Relaxed surfaces of CsTe8Rh48 (P2/m)

Miller indices refer to the conventional cell with roughly a = 7.7 Å, b = 7.7 Å, c = 18.1 Å, beta = 96.1°. A slab's termination, or an adsorbate's site, needn't be the most stable one. Unless it was free, the lattice is the bulk crystal's, which may come from another functional.

A (11-1) slab (3 Cs, 144 Rh and 24 Te atoms), relaxed in r2SCAN+rVV10 with the first 93 atoms held:
171
Lattice="10.8116 0 0 -4.0525 18.4795 0 0 0 33.3909" pbc="T T F"
Rh 0.006 9.009 12.695
Rh 2.708 9.015 12.698
Rh 5.411 9.012 12.703
Rh 8.114 9.016 12.698
Rh -1.349 14.807 12.781
Rh 1.358 14.793 12.784
Rh 4.065 14.805 12.78
Rh 6.764 14.806 12.781
Te 0.005 5.472 13.528
Te 5.412 5.458 13.464
Rh -1.345 11.143 13.604
Rh 1.358 11.132 13.607
Rh 4.06 11.143 13.605
Rh 6.763 11.134 13.607
Rh 0.006 16.923 13.691
Rh 2.71 16.934 13.688
Rh 5.413 16.944 13.685
Rh -2.698 16.958 13.681
Rh -1.345 7.475 14.429
Rh 1.358 7.487 14.426
Rh 4.062 7.451 14.436
Rh 6.763 7.465 14.432
Rh -2.696 13.266 14.512
Rh 0.006 13.277 14.51
Rh 2.709 13.266 14.513
Rh 5.413 13.276 14.51
Te 5.412 0.458 14.589
Te 0.005 0.472 14.653
Rh 0.007 9.616 15.333
Rh 2.714 9.603 15.336
Rh 5.412 9.603 15.336
Rh 8.111 9.604 15.337
Rh -1.344 15.394 15.419
Rh 1.358 15.4 15.422
Rh 4.062 15.393 15.419
Rh 6.765 15.398 15.414
Te 2.677 6.058 16.134
Te 8.148 6.058 16.133
Rh -1.345 11.726 16.244
Rh 1.359 11.736 16.241
Rh 4.062 11.726 16.243
Rh 6.764 11.736 16.242
Rh -2.695 17.515 16.327
Rh 2.71 17.537 16.323
Rh 5.413 17.527 16.325
Rh 0.009 17.552 16.321
Cs 5.412 3.558 16.695
Rh 6.763 8.043 17.07
Rh -1.344 8.08 17.064
Rh 1.359 8.069 17.066
Rh 4.063 8.058 17.068
Rh -2.695 13.869 17.147
Rh 0.008 13.859 17.149
Rh 2.71 13.869 17.147
Rh 5.413 13.859 17.149
Te 2.677 1.058 17.258
Te 8.148 1.058 17.257
Rh 0.007 10.198 17.977
Rh 2.711 10.202 17.972
Rh 5.414 10.195 17.969
Rh 8.116 10.201 17.972
Rh -1.339 15.991 18.054
Rh 1.36 15.992 18.055
Rh 4.059 15.992 18.055
Rh 6.766 15.979 18.058
Te 0.008 6.644 18.738
Te 5.413 6.658 18.802
Rh -1.343 12.329 18.879
Rh 1.359 12.32 18.881
Rh 4.063 12.329 18.878
Rh 6.766 12.318 18.881
Rh -2.694 18.12 18.962
Rh 0.01 18.13 18.959
Rh 2.71 18.144 18.955
Rh 5.414 18.109 18.965
Rh -1.341 8.637 19.71
Rh 1.359 8.651 19.706
Rh 4.063 8.661 19.703
Rh 6.766 8.672 19.7
Rh -2.694 14.452 19.787
Rh 0.009 14.462 19.784
Rh 2.712 14.452 19.786
Rh 5.414 14.463 19.784
Te 0.008 1.644 19.863
Te 5.413 1.658 19.927
Rh 0.009 10.789 20.61
Rh 2.707 10.79 20.611
Rh 5.415 10.802 20.607
Rh 8.122 10.789 20.61
Rh -1.342 16.579 20.693
Rh 1.362 16.584 20.688
Rh 4.064 16.58 20.693
Rh 6.766 16.586 20.696
Te 0.01 5.683 7.111
Te 6.766 16.369 8.848
Rh -1.351 6.543 9.034
Rh 1.366 6.539 9.041
Rh 4.129 6.583 9.101
Rh 6.695 6.595 9.088
Rh 0.004 12.066 9.397
Rh 2.711 12.068 9.398
Rh 5.4 12.069 9.387
Rh 8.128 12.069 9.394
Cs 0.001 2.079 9.997
Rh 2.694 8.484 10.097
Rh 5.415 8.536 10.141
Rh 8.124 8.485 10.099
Rh 6.765 14.151 10.105
Rh 0.008 8.459 10.162
Rh 1.349 14.147 10.18
Rh -1.311 14.161 10.194
Rh 4.036 14.16 10.192
Te 2.731 4.99 10.519
Te 8.09 4.998 10.507
Rh -1.352 10.536 10.996
Rh 1.367 10.533 10.999
Rh 4.063 10.556 11.008
Rh 6.764 10.559 11.011
Rh 0.042 16.211 11.046
Rh 2.676 16.203 11.05
Rh -2.667 16.272 11.014
Rh 5.377 16.277 11.006
Rh 4.05 6.86 11.747
Rh 6.765 6.855 11.738
Rh 1.371 6.85 11.769
Rh -1.363 6.856 11.765
Rh -2.705 12.692 11.916
Rh 0.006 12.662 11.927
Rh 2.709 12.676 11.922
Rh 5.428 12.69 11.92
Te -1.298 18.301 11.854
Te 4.006 18.302 11.852
Te 2.766 7.293 21.539
Te 8.07 7.295 21.537
Rh -1.334 12.903 21.474
Rh 1.345 12.905 21.471
Rh 4.063 12.919 21.468
Rh 6.767 12.933 21.464
Rh 1.376 0.259 21.626
Rh 6.775 0.256 21.644
Rh 9.454 0.266 21.621
Rh 4.06 0.261 21.653
Rh 4.096 9.392 22.341
Rh 6.731 9.384 22.345
Rh -1.372 9.323 22.377
Rh 1.395 9.318 22.385
Rh 0.009 15.037 22.38
Rh 2.709 15.039 22.383
Rh -2.687 15.059 22.395
Rh 5.406 15.062 22.392
Te 2.734 2.118 22.884
Te 8.094 2.125 22.872
Rh 2.737 11.436 23.199
Rh 5.423 11.448 23.211
Rh 8.083 11.434 23.197
Rh 6.765 17.136 23.229
Rh 0.007 11.444 23.286
Rh -1.352 17.11 23.292
Rh 1.357 17.059 23.25
Rh 4.078 17.112 23.294
Cs 0.012 5.036 23.394
Rh -1.356 13.527 23.997
Rh 1.373 13.526 24.004
Rh 4.061 13.527 23.993
Rh 6.768 13.53 23.994
Rh 4.13 0.52 24.303
Rh 6.696 0.532 24.29
Rh 1.364 0.573 24.357
Rh 9.459 0.577 24.35
Te 0.006 9.226 24.542
Te 0.003 1.433 26.28
